Relaxed point defects in RbLuZnTe3 (Cmcm)

Each is one defect in a periodic cell, named by the atoms that it adds and removes. Nearby atoms may have rearranged, and its site needn't be the most stable one. Unless it was free, the lattice is the bulk crystal's, which may come from another functional.

One interstitial H atom (HLu8Rb8Te24Zn8, charge +1), loosely relaxed in r2SCAN+rVV10:
49
Lattice="6.482 7.9869 0 4.3213 0 11.445 10.8033 -7.9869 0" pbc="T T T"
Te 8.649 -5.933 0.613
Te 2.168 2.011 0.581
Te 6.476 2.004 0.595
Te 10.792 2.024 0.638
Rb 10.839 -3.927 2.71
Rb 15.121 -3.946 2.756
Te 4.299 -1.032 2.845
Zn 2.155 0.648 2.825
Zn 6.443 0.619 2.816
Zn 10.792 0.585 2.838
Zn 15.183 0.668 2.828
Te 8.606 -1.045 2.852
Te 13.012 -0.986 2.867
Te 17.297 -1.015 2.859
Rb 8.637 3.996 2.872
Rb 12.924 3.987 2.887
Te 6.38 2.087 5.026
Te 15.239 2.134 5.049
Te 12.977 -5.938 5.062
Te 10.791 1.803 5.172
Lu 4.276 -0.026 5.709
Lu 17.335 0.002 5.719
Lu 8.383 0.058 5.664
Lu 13.22 0.101 5.675
Te 6.439 -2.089 6.348
Te 10.805 -1.835 6.264
Te 8.627 5.93 6.345
Te 15.154 -2.042 6.361
H 10.808 -3.485 6.621
Te 8.618 0.971 8.545
Rb 13.044 -4.044 8.636
Zn 6.453 -0.694 8.591
Zn 15.152 -0.627 8.59
Zn 19.441 -0.647 8.578
Te 4.322 0.984 8.565
Te 12.967 1.004 8.56
Te 17.296 1.037 8.572
Rb 6.483 3.942 8.608
Rb 10.774 3.922 8.6
Zn 10.803 -0.586 8.668
Rb 15.069 3.944 8.657
Te 10.81 -2.069 10.797
Te 15.143 -2.026 10.809
Te 19.435 -2.031 10.807
Te 12.943 5.922 10.82
Lu 8.627 -0.034 11.43
Lu 12.973 -0.015 11.443
Lu 17.297 0.019 11.442
Lu 10.797 7.973 11.438

One interstitial H atom (HLu8Rb8Te24Zn8, charge -1), loosely relaxed in r2SCAN+rVV10:
49
Lattice="6.482 7.9869 0 4.3213 0 11.445 10.8033 -7.9869 0" pbc="T T T"
Lu 8.634 -0.051 0.019
Lu 12.922 -0.019 -0.001
Lu 17.228 -0.049 0.015
Lu 4.268 0.3 0.289
Te 12.66 -5.834 0.463
Te 8.557 -6.001 0.639
Te 10.793 2.005 0.649
Te 6.653 2.076 0.631
H 4.207 1.501 2.032
Rb 15.152 -3.874 2.746
Zn 2.749 1.055 2.737
Te 17.279 -0.992 2.846
Zn 6.446 0.557 2.831
Rb 10.749 -4.021 2.919
Te 4.361 -1.215 2.921
Te 12.907 -1.05 2.871
Te 8.648 -1.049 2.904
Zn 10.773 0.612 2.879
Zn 15.109 0.552 2.865
Rb 12.99 3.949 2.875
Rb 8.608 4.012 2.932
Te 12.978 -5.98 5.067
Te 6.433 1.973 5.062
Te 10.785 2.007 5.115
Te 15.094 1.978 5.105
Lu 4.298 -0.063 5.715
Lu 17.263 -0.055 5.657
Lu 12.929 -0.032 5.733
Lu 8.611 0.007 5.788
Te 15.08 -2.059 6.352
Te 6.481 -2.043 6.417
Te 10.762 -2.038 6.409
Te 8.606 5.909 6.354
Rb 6.43 3.919 8.529
Zn 15.1 -0.653 8.576
Zn 19.402 -0.654 8.563
Zn 6.476 -0.609 8.642
Zn 10.755 -0.621 8.641
Te 4.26 0.979 8.559
Te 8.626 1.046 8.644
Te 12.951 0.993 8.59
Te 17.252 0.995 8.556
Rb 12.9 -4.022 8.682
Rb 10.817 3.976 8.658
Rb 15.1 3.972 8.693
Te 15.105 -2.054 10.809
Te 19.378 -2.057 10.789
Te 10.71 -1.94 10.894
Te 12.996 6.048 10.889
